Relaxed surfaces of ZnSr7Ir16O48 (P31m)

Miller indices refer to the conventional cell with roughly a = 10.5 Å, c = 10.6 Å. A slab's termination, or an adsorbate's site, needn't be the most stable one. Unless it was free, the lattice is the bulk crystal's, which may come from another functional.

A (0001) slab (16 Ir, 48 O, 7 Sr and 1 Zn atoms, net moment 3.2 μB), relaxed in r2SCAN with the first 28 atoms held:
72
Lattice="10.5181 0 0 -5.2493 9.1374 0 0 0 25.8689" pbc="T T F"
O 8.637 0.022 11.297
O 0.942 1.613 11.288
O -1.609 2.856 11.319
O -1.617 6.266 11.344
O 3.628 6.283 11.311
O -4.299 7.49 11.294
O 1.005 7.485 11.342
O 6.255 1.742 11.359
O 3.617 2.823 11.37
O 0.658 4.581 11.393
O 5.901 4.598 11.369
O -1.994 9.118 11.363
Sr 5.242 0.022 12.925
Sr 2.658 4.594 12.917
Sr 7.891 4.571 12.917
Sr 5.279 9.115 12.975
O 2.036 0.024 14.488
O -1.001 1.748 14.477
O 4.274 1.718 14.501
O 1.672 2.885 14.492
O 6.915 2.856 14.471
O -0.642 4.575 14.498
O 4.61 4.59 14.501
O -3.615 6.343 14.466
O 1.64 6.314 14.482
O -0.992 7.392 14.484
O 4.25 7.361 14.473
O 2.023 9.13 14.468
Sr -0.003 9.124 8.068
Zn 0.014 0.018 9.226
O -0.939 1.659 9.202
O 4.251 1.727 9.237
O 1.595 6.429 9.247
O -1 7.39 9.23
O 4.318 7.508 9.213
O -3.334 9.119 9.178
O 7.229 0.028 9.265
O 1.683 2.828 9.329
O 6.839 2.766 9.264
O -0.503 4.561 9.271
O 4.688 4.576 9.273
O -3.602 6.31 9.299
Ir 2.64 1.514 10.309
Ir 7.888 1.57 10.311
Ir 0.031 3.06 10.289
Ir 5.247 3.085 10.302
Ir 0.037 6.069 10.304
Ir 5.275 6.089 10.27
Ir -2.609 7.584 10.306
Ir 2.64 7.629 10.307
Ir 7.895 1.49 15.543
Ir 0.003 3.041 15.534
Ir 5.284 3.031 15.529
Ir -0.002 6.119 15.543
Ir 5.265 6.112 15.542
Ir 2.64 1.526 15.566
Ir -2.621 7.642 15.56
Ir 2.638 7.616 15.56
O 3.136 0.01 16.609
O 1.094 1.924 16.643
O 6.357 1.873 16.62
O -1.583 2.763 16.638
O 1.075 7.243 16.64
O 6.327 7.265 16.622
O 3.161 9.124 16.593
O 3.691 2.782 16.65
O 0.474 4.575 16.692
O 5.802 4.558 16.662
O 3.668 6.345 16.659
O -1.603 6.367 16.653
Sr 2.584 4.546 17.616
Sr 7.899 4.551 17.629

A (0001) slab (16 Ir, 48 O, 7 Sr and 1 Zn atoms, net moment 1.1 μB), relaxed in r2SCAN with the first 25 atoms held:
72
Lattice="10.5181 0 0 -5.2493 9.1374 0 0 0 24.6308" pbc="T T F"
O 0.658 4.581 10.155
Sr 5.242 0.022 11.687
Sr 2.658 4.594 11.679
Sr 7.891 4.571 11.679
Sr 5.279 9.115 11.737
O -1.001 1.748 13.239
O 6.915 2.856 13.233
O -3.615 6.343 13.227
O 1.64 6.314 13.244
O -0.992 7.392 13.246
O 4.25 7.361 13.235
O 2.023 9.13 13.23
O 2.036 0.024 13.25
O 4.274 1.718 13.263
O 1.672 2.885 13.254
O -0.642 4.575 13.26
O 4.61 4.59 13.263
Ir 2.636 1.543 14.315
Ir 7.893 1.521 14.298
Ir 0.004 3.031 14.306
Ir 5.274 3.061 14.299
Ir -0.001 6.086 14.296
Ir 5.269 6.103 14.311
Ir -2.621 7.624 14.311
Ir 2.634 7.613 14.306
Zn 0.015 0.019 7.903
O -0.934 1.663 7.987
O 4.333 7.505 8
O -3.335 9.131 7.985
O 7.266 0.032 8.12
O 4.246 1.782 8.096
O 1.667 2.838 8.129
O 6.879 2.809 8.108
O -0.533 4.569 8.075
O 4.68 4.576 8.106
O -3.609 6.297 8.117
O 1.636 6.381 8.083
O -1.008 7.353 8.086
Ir 2.656 1.514 9.078
Ir 7.894 1.556 9.081
Ir 0.03 3.065 9.07
Ir 5.258 3.056 9.091
Ir 0.037 6.093 9.067
Ir 5.277 6.091 9.071
Ir -2.593 7.599 9.071
Ir 2.638 7.646 9.069
O 8.663 0.023 10.073
O 0.941 1.608 10.055
O -1.579 2.817 10.143
O 3.658 6.359 10.126
O -4.304 7.51 10.07
O -2.025 9.123 10.145
O 6.288 1.797 10.188
O 3.664 2.781 10.2
O 5.86 4.589 10.186
O -1.573 6.326 10.165
O 1.032 7.405 10.162
O 3.213 0.005 15.416
O 8.326 0.004 15.394
O 1.098 1.912 15.414
O 8.904 2.79 15.408
O 3.651 6.348 15.419
O 6.345 7.261 15.392
O 6.316 1.85 15.463
O 3.708 2.754 15.484
O 0.492 4.577 15.477
O 5.815 4.567 15.463
O -1.56 6.42 15.468
O 1.052 7.284 15.462
Sr 5.298 0.011 16.331
Sr 2.602 4.549 16.34
Sr -2.608 4.59 16.356

A (10-11) slab (32 Ir, 96 O, 14 Sr and 2 Zn atoms, net moment 3.2 μB), relaxed in r2SCAN with the first 56 atoms held:
144
Lattice="10.5379 0 0 5.2505 13.8679 0 0 0 27.9889" pbc="T T F"
Ir 5.289 1.932 11.694
Ir 10.565 1.912 11.706
Ir 7.906 8.845 11.691
Ir 13.202 8.833 11.715
O 9.57 0.242 12.002
O 4.266 0.286 11.952
O 6.958 7.183 12.013
O 12.248 7.201 12.08
Sr 2.681 4.883 12.278
Sr 7.933 4.903 12.26
Sr 5.283 11.821 12.263
Sr 10.524 11.865 12.3
O 11.479 9.527 12.415
O 3.668 2.579 12.547
O 8.898 2.583 12.488
O 6.25 9.505 12.526
Ir 7.925 0.924 12.839
Ir 10.54 7.873 12.817
Ir 2.667 0.929 12.853
Ir 5.286 7.846 12.861
O 6.329 1.86 13.309
O 4.627 6.076 13.317
O 9.932 6.106 13.269
O 7.311 12.971 13.3
O 12.563 12.994 13.291
O 0.986 1.798 13.398
O 3.656 8.797 13.413
O 8.911 8.8 13.364
O 3.249 0.7 14.65
O 8.633 0.701 14.638
O 12.219 4.935 14.589
O 7.002 4.972 14.576
O 9.555 11.837 14.636
O 14.835 11.88 14.601
O 6.001 7.61 14.697
O 11.194 7.669 14.672
Ir 5.336 5.839 15.146
Ir 10.596 5.878 15.119
Ir 7.928 12.802 15.143
Ir 13.175 12.806 15.131
O 9.587 4.21 15.436
O 6.915 11.147 15.42
O 4.37 4.105 15.461
O 12.217 11.11 15.475
Sr 10.544 1.897 15.731
Sr 7.957 8.833 15.704
Sr 13.208 8.802 15.727
O 3.652 6.486 15.94
O 8.944 6.512 15.983
O 11.593 13.393 16.018
O 6.293 13.45 15.992
Ir 2.67 4.844 16.278
Ir 7.963 4.855 16.274
Ir 5.289 11.802 16.268
Ir 10.573 11.801 16.298
Zn 5.336 2.828 16.525
O 7.928 6.132 7.189
O 4.156 3.832 7.723
O 3.177 6.625 7.684
O 9.548 3.863 7.817
O 6.924 10.913 7.761
O 12.248 11.02 7.768
O 5.697 13.601 7.755
O 11.047 13.605 7.839
Ir 7.951 4.836 8.333
Ir 2.771 5.016 8.264
Ir 5.408 11.948 8.343
O 6.939 3.267 8.358
O 4.372 10.298 8.428
Ir 10.658 11.949 8.376
O 1.718 3.282 8.543
O 9.688 10.168 8.579
Sr 7.926 0.915 8.934
Sr 2.626 0.971 8.911
Sr 5.173 7.886 8.891
O 8.855 12.518 9.05
O 11.604 5.531 9.119
O 6.169 5.555 9.063
O 14.187 12.537 9.169
Ir 5.262 3.874 9.315
Ir 10.643 3.93 9.385
Ir 7.973 10.82 9.376
Ir 13.263 10.838 9.357
O 4.666 2.064 9.845
Zn 10.611 8.935 9.752
O 12.51 8.982 9.804
O 9.881 2.125 9.881
O 8.916 4.903 9.915
O 7.207 9.064 9.868
O 3.583 4.681 9.961
O 11.495 11.544 10.035
O 6.31 11.717 9.976
O 9.599 7.935 11.028
O 6.902 0.947 11.142
O 1.686 0.987 11.15
O 5.992 3.67 11.159
O 11.299 3.676 11.22
O 4.308 7.876 11.16
O 13.955 10.536 11.167
O 8.706 10.566 11.182
O 7.199 3.018 16.693
O 1.884 3.14 16.786
O 11.606 5.822 16.838
O 4.599 10.032 16.76
O 9.886 10.045 16.764
O 8.943 12.746 16.823
O 14.186 12.73 16.826
O 6.269 5.68 16.862
O 4.326 1.953 17.882
O 9.569 1.941 18.022
O 6.897 8.895 17.986
O 12.175 8.882 18.031
O 3.404 4.609 18.092
O 8.585 4.611 18.104
O 5.867 11.609 18.131
O 11.203 11.572 18.166
Ir 2.628 2.832 18.597
Ir 7.88 2.801 18.606
Ir 5.218 9.779 18.604
Ir 10.529 9.78 18.629
O 1.704 1.137 18.822
O 7.026 1.107 18.933
O 4.317 8.068 18.855
O 9.625 8.078 18.922
Sr 10.586 5.79 19.036
Sr 7.967 12.739 19.048
Sr 5.363 5.821 19.116
Sr 13.255 12.683 19.061
O 6.143 3.399 19.334
O 8.85 10.34 19.466
O 14.127 10.325 19.517
Ir 5.207 1.679 19.604
Ir 10.491 1.792 19.627
O 11.547 3.396 19.574
Ir 7.825 8.671 19.619
Ir 13.093 8.649 19.668
O 4.847 0.031 20.193
O 3.648 2.652 20.197
O 8.96 2.828 20.202
O 7.461 7.01 20.181
O 12.732 6.987 20.21
O 6.291 9.688 20.197
O 11.588 9.701 20.248
O 10.234 0.181 20.322
